Relaxed point defects in Ti3GaC2 (P63/mmc)

Each is one defect in a periodic cell, named by the atoms that it adds and removes. Nearby atoms may have rearranged, and its site needn't be the most stable one. Unless it was free, the lattice is the bulk crystal's, which may come from another functional.

Cu in place of one Ti atom (C36CuGa18Ti53), relaxed in r2SCAN:
108
Lattice="-9.2351 0 0 4.6176 -7.9978 0 0 0 18.2496" pbc="T T T"
Ti -4.616 -7.977 0.014
Ti -6.139 -5.341 0.014
Ti -3.095 -5.341 0.014
C -3.055 -7.121 1.286
C 0.001 -7.11 1.295
C 3.058 -7.121 1.286
C 1.553 -4.45 1.295
C -4.616 -4.417 1.286
C -1.551 -4.45 1.295
C -6.155 -1.776 1.295
C -3.079 -1.776 1.295
C 0.001 -1.761 1.295
Cu -4.617 -6.22 2.374
Ti -1.556 -6.23 2.359
Ti 1.558 -6.23 2.359
Ti -6.138 -3.564 2.359
Ti -3.095 -3.564 2.359
Ti 0.001 -3.554 2.352
Ti -7.695 -0.867 2.359
Ti -4.617 -0.888 2.36
Ti -1.538 -0.867 2.359
Ga -3.073 -5.329 4.575
Ga 0.002 -5.316 4.557
Ga 3.078 -5.329 4.574
Ga -4.615 -2.652 4.568
Ga -1.524 -2.673 4.557
Ga 1.528 -2.672 4.557
Ga -6.144 -0.004 4.568
Ga -3.087 -0.005 4.568
Ga 0.002 -0.002 4.574
Ti -4.614 -6.219 6.781
Ti -1.535 -6.221 6.763
Ti 1.542 -6.221 6.762
Ti -6.151 -3.551 6.762
Ti -3.076 -3.551 6.763
Ti 0.004 -3.553 6.763
Ti -7.69 -0.886 6.762
Ti -4.614 -0.887 6.759
Ti -1.538 -0.886 6.762
C -3.072 -7.109 7.837
C 0.004 -7.107 7.835
C 3.079 -7.109 7.837
C -4.614 -4.439 7.837
C -1.537 -4.442 7.837
C 1.544 -4.442 7.837
C -6.154 -1.776 7.835
C -3.074 -1.776 7.835
C 0.004 -1.774 7.837
Ti -1.534 -7.997 9.126
Ti 1.541 -7.997 9.126
Ti -6.155 -5.329 9.128
Ti -3.072 -5.329 9.128
Ti 0.004 -5.329 9.125
Ti -7.693 -2.664 9.125
Ti -4.614 -2.662 9.126
Ti -1.535 -2.664 9.125
Ti -9.231 -0.001 9.128
C -4.614 -6.219 10.422
C -1.536 -6.218 10.421
C 1.543 -6.218 10.422
C -6.153 -3.553 10.421
C -3.074 -3.553 10.421
C 0.004 -3.553 10.422
C -7.693 -0.887 10.421
C -4.614 -0.887 10.422
C -1.535 -0.887 10.422
Ti -3.074 -7.108 11.491
Ti 0.004 -7.108 11.49
Ti 3.081 -7.108 11.491
Ti -4.614 -4.441 11.491
Ti -1.535 -4.441 11.49
Ti 1.543 -4.441 11.49
Ti -6.153 -1.775 11.49
Ti -3.075 -1.775 11.49
Ti 0.004 -1.776 11.49
Ga -4.615 -7.996 13.69
Ga -6.154 -5.331 13.69
Ga -3.076 -5.331 13.69
Ga 0.002 -5.334 13.689
Ga -7.691 -2.663 13.689
Ga -4.615 -2.662 13.685
Ga -1.539 -2.663 13.689
Ga -6.152 0 13.685
Ga -3.079 0 13.685
Ti -3.078 -7.108 15.88
Ti 0.001 -7.106 15.874
Ti 3.08 -7.108 15.88
Ti -4.617 -4.444 15.88
Ti -1.539 -4.443 15.887
Ti 1.541 -4.443 15.887
Ti -6.158 -1.778 15.874
Ti -3.075 -1.778 15.874
Ti 0.001 -1.776 15.887
C -4.617 -6.22 16.977
C -1.539 -6.22 16.953
C 1.541 -6.22 16.953
C -6.155 -3.555 16.953
C -3.078 -3.555 16.953
C 0.001 -3.554 16.96
C -7.695 -0.887 16.953
C -4.617 -0.888 16.964
C -1.538 -0.887 16.953
Ti 0.001 -5.333 18.244
Ti -7.693 -2.664 18.244
Ti -4.617 -2.665 18.239
Ti -1.54 -2.664 18.244
Ti -6.155 0 18.239
Ti -3.078 0 18.239

Cu in place of one Ga atom (C36CuGa17Ti54), relaxed in r2SCAN:
108
Lattice="-9.2351 0 0 4.6176 -7.9978 0 0 0 18.2496" pbc="T T T"
Ti -6.157 -5.33 -0.001
Ti -3.079 -5.33 -0.001
Ti 0 -5.332 -0.001
Ti -7.694 -2.667 -0.001
Ti -4.618 -2.666 0.007
Ti -1.541 -2.667 -0.001
Ti -6.155 -0.001 -0.001
Ti -3.08 -0.001 -0.001
C -3.076 -7.108 1.281
C 0 -7.111 1.296
C 3.076 -7.108 1.281
C -4.618 -4.445 1.303
C -1.54 -4.442 1.296
C 1.54 -4.442 1.296
C -6.158 -1.776 1.303
C -3.077 -1.776 1.303
C 0 -1.78 1.281
Ti -4.618 -6.235 2.354
Ti -1.542 -6.222 2.358
Ti 1.542 -6.222 2.358
Ti -6.161 -3.557 2.374
Ti -3.074 -3.557 2.374
Ti 0 -3.551 2.358
Ti -7.708 -0.881 2.354
Ti -4.618 -0.884 2.374
Ti -1.527 -0.881 2.354
Ga -1.635 -7.983 4.562
Ga 1.635 -7.983 4.562
Ga -3.114 -5.423 4.562
Ga 3.114 -5.423 4.562
Ga 0 -5.332 4.562
Ga -4.618 -2.666 4.562
Ga -1.478 -2.59 4.562
Ga 1.478 -2.59 4.562
Cu 0 0 4.562
Ti -4.618 -6.235 6.771
Ti -1.542 -6.222 6.766
Ti 1.542 -6.222 6.766
Ti -6.161 -3.557 6.75
Ti -3.074 -3.557 6.75
Ti 0 -3.551 6.766
Ti -7.708 -0.881 6.771
Ti -4.618 -0.884 6.75
Ti -1.527 -0.881 6.771
C -3.076 -7.108 7.844
C 0 -7.111 7.829
C 3.076 -7.108 7.844
C -4.618 -4.445 7.822
C -1.54 -4.442 7.829
C 1.54 -4.442 7.829
C -6.158 -1.776 7.822
C -3.077 -1.776 7.822
C 0 -1.78 7.844
Ti -6.157 -5.33 9.125
Ti -3.079 -5.33 9.125
Ti 0 -5.332 9.125
Ti -7.694 -2.667 9.125
Ti -4.618 -2.666 9.118
Ti -1.541 -2.667 9.125
Ti -6.155 -0.001 9.125
Ti -3.08 -0.001 9.125
Ti 0 0 9.134
C -4.618 -6.22 10.421
C -1.539 -6.22 10.419
C 1.539 -6.22 10.419
C -6.156 -3.554 10.417
C -3.079 -3.554 10.417
C 0 -3.555 10.419
C -7.695 -0.889 10.421
C -4.618 -0.89 10.417
C -1.54 -0.889 10.421
Ti -3.077 -7.109 11.491
Ti 0 -7.11 11.488
Ti 3.077 -7.109 11.491
Ti -4.618 -4.442 11.488
Ti -1.54 -4.443 11.488
Ti 1.54 -4.443 11.488
Ti -6.156 -1.778 11.488
Ti -3.08 -1.778 11.488
Ti 0 -1.779 11.491
Ga -6.156 -5.328 13.687
Ga -3.08 -5.328 13.687
Ga 0 -5.332 13.687
Ga -7.692 -2.667 13.687
Ga -4.618 -2.666 13.687
Ga -1.543 -2.667 13.687
Ga -6.154 -0.003 13.687
Ga -3.081 -0.003 13.687
Ga 0 0 13.687
Ti -3.077 -7.109 15.884
Ti 0 -7.11 15.887
Ti 3.077 -7.109 15.884
Ti -4.618 -4.442 15.886
Ti -1.54 -4.443 15.887
Ti 1.54 -4.443 15.887
Ti -6.156 -1.778 15.886
Ti -3.08 -1.778 15.886
Ti 0 -1.779 15.884
C -4.618 -6.22 16.953
C -1.539 -6.22 16.955
C 1.539 -6.22 16.955
C -6.156 -3.554 16.958
C -3.079 -3.554 16.958
C 0 -3.555 16.955
C -7.695 -0.889 16.953
C -4.618 -0.89 16.958
C -1.54 -0.889 16.953
Ti 0 0 18.241

Cu in place of one C atom (C35CuGa18Ti54), relaxed in r2SCAN:
108
Lattice="-9.2351 0 0 4.6176 -7.9978 0 0 0 18.2496" pbc="T T T"
Ti -1.543 -7.996 0.007
Ti 1.543 -7.996 0.007
Ti 0 -5.333 0.007
Ti -7.695 -2.665 0.007
Ti -4.618 -2.67 0.007
Ti -1.54 -2.665 0.007
C -3.079 -7.109 1.292
C 0 -7.108 1.296
C 3.079 -7.109 1.292
C -4.618 -4.443 1.292
C -1.54 -4.444 1.294
C 1.54 -4.444 1.294
C -6.158 -1.778 1.296
C -3.077 -1.778 1.296
C 0 -1.777 1.294
Ti -4.618 -6.221 2.358
Ti -1.541 -6.22 2.363
Ti 1.541 -6.22 2.363
Ti -6.156 -3.556 2.363
Ti -3.079 -3.556 2.363
Ti 0 -3.555 2.363
Ti -7.697 -0.887 2.363
Ti -4.618 -0.889 2.362
Ti -1.538 -0.887 2.363
Ga 0 -5.339 4.548
Ga -7.69 -2.662 4.548
Ga -4.618 -2.659 4.546
Ga -1.545 -2.662 4.548
Ga -6.151 -0.003 4.546
Ga -3.084 -0.003 4.546
Ga -4.618 -7.988 4.552
Ga -6.148 -5.337 4.552
Ga -3.087 -5.337 4.552
Ti -1.53 -6.235 6.728
Ti 1.53 -6.235 6.728
Ti 0 -3.555 6.731
Ti -6.149 -3.539 6.728
Ti -3.086 -3.539 6.728
Ti -7.679 -0.89 6.728
Ti -4.618 -0.889 6.741
Ti -1.556 -0.89 6.728
Ti -4.618 -6.221 6.758
C -3.079 -7.109 7.818
C 0 -7.11 7.814
C 3.079 -7.109 7.818
C -4.618 -4.444 7.818
C -1.538 -4.443 7.805
C 1.538 -4.443 7.805
C -6.156 -1.777 7.814
C -3.079 -1.777 7.814
C 0 -1.778 7.805
Ti -2.994 -5.283 9.047
Ti 2.994 -5.283 9.047
Ti 0 -0.098 9.047
Ti 0 -5.333 9.109
Ti -7.695 -2.665 9.109
Ti -4.618 -2.662 9.105
Ti -1.54 -2.665 9.109
Ti -6.154 -0.002 9.105
Ti -3.082 -0.002 9.105
C -1.537 -6.221 10.402
C 1.537 -6.221 10.402
C -6.157 -3.553 10.402
C -3.078 -3.553 10.402
C 0 -3.555 10.41
C -7.695 -0.89 10.402
C -4.618 -0.889 10.395
C -1.541 -0.89 10.402
Cu -4.618 -6.221 10.696
Ti 0 -7.114 11.473
Ti -1.545 -4.447 11.474
Ti 1.545 -4.447 11.474
Ti -6.152 -1.775 11.473
Ti -3.083 -1.775 11.473
Ti 0 -1.77 11.474
Ti -2.845 -7.244 11.639
Ti 2.845 -7.244 11.639
Ti -4.618 -4.173 11.639
Ga -3.055 -5.318 13.702
Ga 0 -5.343 13.679
Ga 3.055 -5.318 13.702
Ga -7.686 -2.66 13.679
Ga -1.549 -2.66 13.679
Ga 0 -0.027 13.702
Ga -4.618 -2.572 13.755
Ga -6.075 -0.047 13.755
Ga -3.16 -0.047 13.755
Ti -3.075 -7.111 15.874
Ti 0 -7.111 15.91
Ti 3.075 -7.111 15.874
Ti -4.618 -4.44 15.874
Ti -1.535 -4.441 15.897
Ti 1.535 -4.441 15.897
Ti -6.155 -1.776 15.91
Ti -3.08 -1.776 15.91
Ti 0 -1.783 15.897
C -4.618 -6.221 16.944
C -1.543 -6.219 16.962
C 1.543 -6.219 16.962
C -6.156 -3.559 16.962
C -3.079 -3.559 16.962
C 0 -3.555 16.966
C -7.699 -0.886 16.962
C -4.618 -0.889 16.982
C -1.536 -0.886 16.962
Ti 4.618 -7.997 18.247
Ti -3.079 -5.333 18.247
Ti 3.079 -5.333 18.247

Pt in place of one Ti atom (C36Ga18PtTi53), relaxed in r2SCAN:
108
Lattice="-9.2351 0 0 4.6176 -7.9978 0 0 0 18.2496" pbc="T T T"
Ti -4.615 -7.984 0.008
Ti -6.143 -5.336 0.008
Ti -3.086 -5.337 0.008
C -3.05 -7.122 1.283
C 0.003 -7.11 1.293
C 3.056 -7.122 1.283
C -1.551 -4.45 1.294
C -4.615 -4.412 1.283
C 1.557 -4.45 1.294
C -6.152 -1.775 1.294
C -3.077 -1.775 1.293
C 0.003 -1.759 1.294
Ti -1.542 -6.224 2.365
Ti 1.548 -6.224 2.365
Ti -6.146 -3.556 2.365
Ti -3.083 -3.556 2.365
Ti 0.003 -3.553 2.356
Ti -7.692 -0.879 2.365
Ti -4.615 -0.887 2.357
Ti -1.538 -0.88 2.365
Pt -4.615 -6.219 2.554
Ga -4.615 -7.988 4.582
Ga -6.147 -5.335 4.582
Ga -3.084 -5.335 4.582
Ga 0.002 -5.314 4.555
Ga -1.523 -2.673 4.555
Ga 1.527 -2.673 4.555
Ga -4.615 -2.635 4.569
Ga -6.129 -0.013 4.569
Ga -3.102 -0.014 4.568
Ti -4.616 -6.22 6.792
Ti -1.537 -6.225 6.753
Ti 1.54 -6.225 6.752
Ti -6.151 -3.551 6.753
Ti -3.081 -3.55 6.753
Ti 0.001 -3.554 6.765
Ti -7.689 -0.885 6.753
Ti -4.616 -0.888 6.764
Ti -1.542 -0.885 6.752
C -3.073 -7.11 7.838
C 0.002 -7.107 7.831
C 3.077 -7.11 7.838
C -4.616 -4.438 7.838
C -1.54 -4.444 7.827
C 1.543 -4.444 7.827
C -6.156 -1.777 7.831
C -3.076 -1.777 7.831
C 0.002 -1.774 7.827
Ti -3.074 -5.329 9.125
Ti 0.002 -5.331 9.121
Ti 3.077 -5.329 9.125
Ti -7.694 -2.665 9.121
Ti -4.616 -2.664 9.124
Ti -1.538 -2.665 9.121
Ti -6.154 0 9.124
Ti -3.078 0 9.124
Ti 0.002 -0.002 9.125
C -4.616 -6.22 10.422
C -1.537 -6.219 10.418
C 1.541 -6.219 10.418
C -6.155 -3.554 10.418
C -3.076 -3.554 10.418
C 0.002 -3.554 10.417
C -7.695 -0.888 10.418
C -4.616 -0.888 10.419
C -1.537 -0.888 10.418
Ti -3.076 -7.109 11.489
Ti 0.002 -7.109 11.487
Ti 3.079 -7.109 11.489
Ti -4.616 -4.441 11.489
Ti -1.537 -4.442 11.486
Ti 1.54 -4.442 11.486
Ti -6.155 -1.776 11.487
Ti -3.077 -1.776 11.487
Ti 0.002 -1.777 11.486
Ga -6.155 -5.33 13.687
Ga -3.076 -5.33 13.687
Ga 0.002 -5.337 13.686
Ga -7.688 -2.661 13.686
Ga -4.615 -2.66 13.685
Ga -1.542 -2.661 13.686
Ga -9.233 0.001 13.687
Ga -6.151 -0.001 13.685
Ga -3.08 -0.001 13.685
Ti -3.077 -7.107 15.875
Ti 0.003 -7.106 15.876
Ti 3.083 -7.107 15.875
Ti -4.614 -4.444 15.875
Ti -1.536 -4.442 15.882
Ti 1.542 -4.442 15.883
Ti -6.155 -1.777 15.877
Ti -3.074 -1.777 15.876
Ti 0.003 -1.776 15.883
C -4.615 -6.219 16.976
C -1.539 -6.218 16.952
C 1.544 -6.218 16.952
C -6.154 -3.556 16.951
C -3.075 -3.556 16.952
C 0.003 -3.553 16.959
C -7.695 -0.886 16.952
C -4.615 -0.887 16.967
C -1.534 -0.886 16.952
Ti -1.539 -7.995 18.243
Ti 1.545 -7.994 18.243
Ti 0.003 -5.328 18.244
Ti -7.695 -2.666 18.244
Ti -4.614 -2.667 18.243
Ti -1.534 -2.666 18.244

Pt in place of one Ga atom (C36Ga17PtTi54), relaxed in r2SCAN:
108
Lattice="-9.2351 0 0 4.6176 -7.9978 0 0 0 18.2496" pbc="T T T"
Ti -4.618 -2.666 0.01
C -3.077 -7.108 1.275
C 0 -7.112 1.289
C 3.077 -7.108 1.275
C -4.618 -4.443 1.304
C -1.541 -4.442 1.289
C 1.541 -4.442 1.289
C -6.157 -1.777 1.304
C -3.078 -1.777 1.304
C 0 -1.779 1.275
Ti -1.538 -6.22 2.348
Ti 1.538 -6.22 2.348
Ti 0 -3.556 2.348
Ti -4.618 -6.244 2.355
Ti -6.163 -3.558 2.377
Ti -3.072 -3.558 2.377
Ti -7.716 -0.877 2.355
Ti -4.618 -0.881 2.377
Ti -1.519 -0.877 2.355
Ga -1.631 -7.945 4.562
Ga 1.631 -7.945 4.562
Ga -3.079 -5.438 4.562
Ga 3.079 -5.438 4.562
Ga 0 -5.332 4.562
Ga -4.618 -2.666 4.562
Ga -1.448 -2.613 4.562
Ga 1.448 -2.613 4.562
Pt 0 0 4.562
Ti -6.163 -3.558 6.748
Ti -3.072 -3.558 6.748
Ti -4.618 -0.881 6.748
Ti -4.618 -6.244 6.77
Ti -1.538 -6.22 6.777
Ti 1.538 -6.22 6.777
Ti 0 -3.556 6.777
Ti -7.716 -0.877 6.77
Ti -1.519 -0.877 6.77
C 0 -7.112 7.836
C -4.618 -4.443 7.821
C -1.541 -4.442 7.836
C 1.541 -4.442 7.836
C -6.157 -1.777 7.821
C -3.078 -1.777 7.821
C -3.077 -7.108 7.85
C 3.077 -7.108 7.85
C 0 -1.779 7.85
Ti -6.155 -5.329 9.128
Ti -3.08 -5.329 9.128
Ti 0 -5.332 9.133
Ti -7.692 -2.666 9.128
Ti -4.618 -2.666 9.114
Ti -1.543 -2.666 9.128
Ti -6.155 -0.003 9.128
Ti -3.08 -0.003 9.128
Ti 0 0 9.14
C -4.618 -6.219 10.424
C -1.539 -6.221 10.423
C 1.539 -6.221 10.423
C -6.156 -3.554 10.418
C -3.079 -3.554 10.418
C 0 -3.554 10.423
C -7.695 -0.889 10.424
C -4.618 -0.89 10.418
C -1.54 -0.889 10.424
Ti -3.077 -7.109 11.494
Ti 0 -7.11 11.491
Ti 3.077 -7.109 11.494
Ti -4.618 -4.441 11.489
Ti -1.54 -4.443 11.491
Ti 1.54 -4.443 11.491
Ti -6.155 -1.778 11.489
Ti -3.08 -1.778 11.489
Ti 0 -1.779 11.494
Ga -6.154 -5.327 13.687
Ga -3.081 -5.327 13.687
Ga 0 -5.332 13.687
Ga -7.691 -2.666 13.687
Ga -4.618 -2.666 13.687
Ga -1.545 -2.666 13.687
Ga -6.154 -0.004 13.687
Ga -3.081 -0.004 13.687
Ga 0 0 13.687
Ti -3.077 -7.109 15.881
Ti 0 -7.11 15.884
Ti 3.077 -7.109 15.881
Ti -4.618 -4.441 15.885
Ti -1.54 -4.443 15.884
Ti 1.54 -4.443 15.884
Ti -6.155 -1.778 15.885
Ti -3.08 -1.778 15.885
Ti 0 -1.779 15.881
C -4.618 -6.219 16.95
C -7.695 -0.889 16.95
C -1.54 -0.889 16.95
C -1.539 -6.221 16.952
C 1.539 -6.221 16.952
C -6.156 -3.554 16.956
C -3.079 -3.554 16.956
C 0 -3.554 16.952
C -4.618 -0.89 16.956
Ti -6.155 -5.329 18.246
Ti -3.08 -5.329 18.246
Ti 0 -5.332 18.241
Ti -7.692 -2.666 18.246
Ti -1.543 -2.666 18.246
Ti -6.155 -0.003 18.246
Ti -3.08 -0.003 18.246
Ti 0 0 18.234

Pt in place of one C atom (C35Ga18PtTi54), relaxed in r2SCAN:
108
Lattice="-9.2351 0 0 4.6176 -7.9978 0 0 0 18.2496" pbc="T T T"
Ti -1.542 -7.996 0.01
Ti 1.542 -7.996 0.01
Ti 0 -5.33 -0.001
Ti -4.618 -2.669 0.01
Ti -1.538 -2.667 -0.001
Ti 1.538 -2.667 -0.001
C -3.078 -7.109 1.29
C 0 -7.108 1.297
C 3.078 -7.109 1.29
C -4.618 -4.443 1.29
C -1.539 -4.443 1.288
C 1.539 -4.443 1.288
C -6.158 -1.778 1.297
C -3.077 -1.778 1.297
C 0 -1.778 1.288
Ti -4.618 -6.221 2.355
Ti -1.541 -6.218 2.36
Ti 1.541 -6.218 2.36
Ti -6.158 -3.557 2.36
Ti -3.077 -3.557 2.36
Ti 0 -3.555 2.357
Ti -7.699 -0.889 2.36
Ti -4.618 -0.889 2.368
Ti -1.536 -0.889 2.36
Ga -1.553 -7.99 4.542
Ga 1.553 -7.99 4.542
Ga 0 -5.328 4.55
Ga -4.618 -2.682 4.542
Ga -1.536 -2.668 4.55
Ga 1.536 -2.668 4.55
Ga -4.618 -7.981 4.552
Ga -6.142 -5.341 4.552
Ga -3.093 -5.341 4.552
Ti -1.542 -6.224 6.73
Ti 1.542 -6.224 6.73
Ti -6.152 -3.555 6.73
Ti -3.083 -3.555 6.73
Ti 0 -3.555 6.741
Ti -7.694 -0.884 6.73
Ti -4.618 -0.889 6.703
Ti -1.541 -0.884 6.73
Ti -4.618 -6.221 6.779
C -3.086 -7.105 7.839
C 0 -7.109 7.785
C 3.086 -7.105 7.839
C -4.618 -4.452 7.839
C -1.55 -4.45 7.809
C 1.55 -4.45 7.809
C -6.157 -1.778 7.785
C -3.078 -1.778 7.785
C 0 -1.764 7.809
Ti -3.031 -5.305 9.111
Ti 0 -5.325 9.089
Ti 3.031 -5.305 9.111
Ti -1.533 -2.669 9.089
Ti 1.533 -2.669 9.089
Ti -4.618 -2.639 9.059
Ti 0 -0.055 9.111
Ti -6.134 -0.013 9.059
Ti -3.101 -0.013 9.059
C -1.509 -6.21 10.359
C 1.509 -6.21 10.359
C 0 -3.555 10.395
C -6.181 -3.533 10.359
C -3.054 -3.533 10.359
C -7.69 -0.92 10.359
C -4.618 -0.889 10.368
C -1.546 -0.92 10.359
Ti 0 -7.103 11.443
Ti -6.162 -1.781 11.443
Ti -3.073 -1.781 11.443
Pt -4.618 -6.221 11.495
Ti -1.536 -4.441 11.467
Ti 1.536 -4.441 11.467
Ti 0 -1.781 11.467
Ti -2.659 -7.351 11.573
Ti 2.659 -7.351 11.573
Ti -4.618 -3.959 11.573
Ga 0 -5.361 13.657
Ga -3.077 -5.331 13.682
Ga 3.077 -5.331 13.682
Ga -7.671 -2.652 13.657
Ga -1.564 -2.652 13.657
Ga 0 -0.001 13.682
Ga -4.618 -2.544 13.771
Ga -6.051 -0.061 13.771
Ga -3.184 -0.061 13.771
Ti -3.075 -7.111 15.886
Ti 0 -7.115 15.917
Ti 3.075 -7.111 15.886
Ti -4.618 -4.439 15.886
Ti -1.54 -4.443 15.878
Ti 1.54 -4.443 15.878
Ti -6.152 -1.774 15.917
Ti -3.083 -1.774 15.917
Ti 0 -1.777 15.878
C -4.618 -6.221 16.95
C 0 -3.555 16.944
C -1.543 -6.216 16.957
C 1.543 -6.216 16.957
C -6.159 -3.56 16.957
C -3.076 -3.56 16.957
C -7.702 -0.888 16.957
C -4.618 -0.889 16.991
C -1.533 -0.888 16.957
Ti -3.078 -5.332 18.246
Ti 3.078 -5.332 18.246
Ti 0 0 18.246

Cd in place of one Ti atom (C36CdGa18Ti53), relaxed in r2SCAN:
108
Lattice="-9.2351 0 0 4.6176 -7.9978 0 0 0 18.2496" pbc="T T T"
Ti -4.614 -7.976 0.001
Ti -6.136 -5.34 0.001
Ti -3.093 -5.34 0.002
C -3.015 -7.142 1.245
C 3.022 -7.142 1.245
C -4.614 -4.372 1.245
C 0.003 -7.114 1.266
C -1.547 -4.448 1.281
C 1.552 -4.447 1.28
C -6.148 -1.772 1.266
C -3.081 -1.773 1.266
C 0.003 -1.764 1.28
Ti -1.54 -6.236 2.334
Ti 1.546 -6.235 2.334
Ti -6.138 -3.548 2.334
Ti -3.092 -3.548 2.334
Ti -7.68 -0.876 2.334
Ti -4.615 -0.887 2.344
Ti -1.549 -0.876 2.334
Ti 0.003 -3.553 2.352
Cd -4.616 -6.219 2.78
Ga 0.002 -5.368 4.564
Ga -2.781 -5.16 4.615
Ga 2.785 -5.158 4.616
Ga -7.661 -2.646 4.563
Ga -4.614 -2.631 4.569
Ga -1.57 -2.646 4.564
Ga 0.004 -0.341 4.616
Ga -6.125 -0.014 4.569
Ga -3.105 -0.015 4.57
Ti -4.616 -6.219 6.751
Ti -1.529 -6.223 6.784
Ti 1.532 -6.223 6.784
Ti 0.001 -3.554 6.754
Ti -6.157 -3.544 6.784
Ti -3.075 -3.544 6.784
Ti -7.687 -0.894 6.784
Ti -4.616 -0.888 6.775
Ti -1.545 -0.894 6.784
C -3.084 -7.104 7.834
C 3.087 -7.104 7.834
C -4.616 -4.451 7.834
C 0.001 -7.113 7.857
C -1.535 -4.441 7.851
C 1.538 -4.441 7.852
C -6.152 -1.774 7.857
C -3.081 -1.775 7.857
C 0.001 -1.78 7.852
Ti -4.616 -7.997 9.131
Ti -1.538 -7.997 9.138
Ti 1.541 -7.997 9.138
Ti -6.155 -5.331 9.131
Ti -3.077 -5.331 9.131
Ti 0.001 -5.328 9.135
Ti -4.616 -2.665 9.138
Ti -1.535 -2.667 9.135
Ti 1.538 -2.667 9.135
C -4.616 -6.22 10.423
C -1.538 -6.219 10.427
C 1.542 -6.219 10.427
C -6.155 -3.555 10.427
C -3.077 -3.555 10.427
C 0.002 -3.554 10.428
C -7.695 -0.887 10.427
C -4.616 -0.888 10.43
C -1.537 -0.887 10.427
Ti -3.078 -7.107 11.494
Ti 0.002 -7.107 11.495
Ti 3.081 -7.108 11.494
Ti -4.616 -4.444 11.494
Ti -1.538 -4.443 11.495
Ti 1.541 -4.443 11.495
Ti -6.156 -1.777 11.495
Ti -3.076 -1.777 11.495
Ti 0.002 -1.776 11.495
Ga -4.615 -7.994 13.685
Ga -1.541 -7.995 13.679
Ga 1.546 -7.994 13.679
Ga -6.152 -5.331 13.685
Ga -3.078 -5.332 13.685
Ga 0.002 -5.329 13.682
Ga -7.694 -2.665 13.682
Ga -4.616 -2.669 13.679
Ga -1.536 -2.665 13.682
Ti -3.077 -7.106 15.869
Ti 0.003 -7.102 15.854
Ti 3.083 -7.106 15.869
Ti -4.614 -4.444 15.869
Ti -1.537 -4.442 15.874
Ti 1.543 -4.442 15.874
Ti -6.158 -1.778 15.855
Ti -3.071 -1.778 15.854
Ti 0.003 -1.774 15.874
C -1.535 -6.218 16.936
C 1.541 -6.217 16.936
C -6.155 -3.553 16.936
C -3.074 -3.553 16.936
C 0.003 -3.553 16.945
C -7.693 -0.888 16.936
C -4.614 -0.887 16.929
C -1.535 -0.888 16.936
C -4.614 -6.219 16.968
Ti 0.003 -5.331 18.227
Ti -7.692 -2.664 18.227
Ti -4.614 -2.655 18.216
Ti -1.537 -2.663 18.227
Ti -6.146 -0.003 18.216
Ti -3.083 -0.003 18.216

Cd in place of one Ga atom (C36CdGa17Ti54), relaxed in r2SCAN:
108
Lattice="-9.2351 0 0 4.6176 -7.9978 0 0 0 18.2496" pbc="T T T"
C -3.072 -7.106 1.276
C 0.003 -7.107 1.285
C 3.078 -7.106 1.276
C -4.615 -4.438 1.274
C -1.536 -4.442 1.285
C 1.541 -4.442 1.285
C -6.151 -1.778 1.274
C -3.079 -1.778 1.273
C 0.003 -1.78 1.275
Ti -4.615 -6.204 2.324
Ti -6.152 -3.552 2.35
Ti -3.077 -3.552 2.35
Ti -7.68 -0.895 2.324
Ti -4.615 -0.889 2.35
Ti -1.55 -0.895 2.324
Ti -1.538 -6.22 2.356
Ti 1.543 -6.22 2.356
Ti 0.003 -3.551 2.356
Cd -4.614 -7.996 4.563
Ga -6.151 -5.31 4.563
Ga -3.079 -5.31 4.563
Ga 0.003 -5.33 4.563
Ga -7.674 -2.672 4.563
Ga -4.616 -2.665 4.563
Ga -1.556 -2.671 4.563
Ga -6.138 -0.012 4.563
Ga -3.091 -0.012 4.563
Ti -4.616 -6.204 6.802
Ti -1.539 -6.22 6.771
Ti 1.543 -6.22 6.771
Ti -6.153 -3.552 6.777
Ti -3.078 -3.552 6.777
Ti 0.002 -3.552 6.771
Ti -7.681 -0.895 6.803
Ti -4.615 -0.889 6.777
Ti -1.55 -0.895 6.802
C 0.002 -7.107 7.841
C -1.537 -4.442 7.841
C 1.54 -4.442 7.841
C -3.073 -7.106 7.851
C 3.077 -7.106 7.851
C -4.616 -4.438 7.853
C -6.151 -1.778 7.853
C -3.08 -1.778 7.853
C 0.002 -1.78 7.851
Ti -4.616 -7.997 9.143
Ti -1.533 -7.994 9.142
Ti 1.537 -7.994 9.142
Ti -3.072 -5.328 9.142
Ti 0.002 -5.331 9.134
Ti 3.076 -5.328 9.142
Ti -4.616 -2.665 9.142
Ti -1.537 -2.669 9.142
Ti 1.541 -2.669 9.142
C -4.616 -6.219 10.432
C -1.536 -6.219 10.43
C 1.54 -6.219 10.43
C -6.155 -3.554 10.433
C -3.076 -3.554 10.433
C 0.002 -3.554 10.43
C -7.694 -0.888 10.432
C -4.616 -0.887 10.433
C -1.538 -0.888 10.432
Ti -3.076 -7.108 11.5
Ti 0.002 -7.107 11.5
Ti 3.08 -7.108 11.5
Ti -4.616 -4.442 11.501
Ti -1.536 -4.443 11.5
Ti 1.54 -4.443 11.5
Ti -6.155 -1.776 11.501
Ti -3.076 -1.776 11.501
Ti 0.002 -1.777 11.5
Ga -4.615 -7.997 13.688
Ga -1.537 -7.996 13.688
Ga 1.541 -7.996 13.688
Ga -6.155 -5.331 13.688
Ga -3.076 -5.331 13.688
Ga 0.002 -5.331 13.688
Ga -7.694 -2.665 13.688
Ga -4.615 -2.665 13.688
Ga -1.536 -2.665 13.688
Ti -3.075 -7.108 15.877
Ti 0.003 -7.107 15.876
Ti 3.081 -7.108 15.876
Ti -4.615 -4.442 15.875
Ti -1.536 -4.442 15.876
Ti 1.541 -4.443 15.876
Ti -6.154 -1.776 15.875
Ti -3.075 -1.776 15.875
Ti 0.003 -1.776 15.876
C -4.615 -6.219 16.944
C -1.536 -6.219 16.946
C 1.541 -6.219 16.946
C -6.155 -3.554 16.943
C -3.075 -3.553 16.943
C 0.003 -3.554 16.946
C -7.693 -0.887 16.944
C -4.615 -0.887 16.943
C -1.537 -0.887 16.944
Ti -4.615 -7.996 18.233
Ti -1.532 -7.994 18.235
Ti 1.538 -7.994 18.235
Ti -3.072 -5.328 18.235
Ti 0.003 -5.331 18.242
Ti 3.077 -5.328 18.235
Ti -4.615 -2.665 18.234
Ti -1.537 -2.669 18.234
Ti 1.542 -2.669 18.235
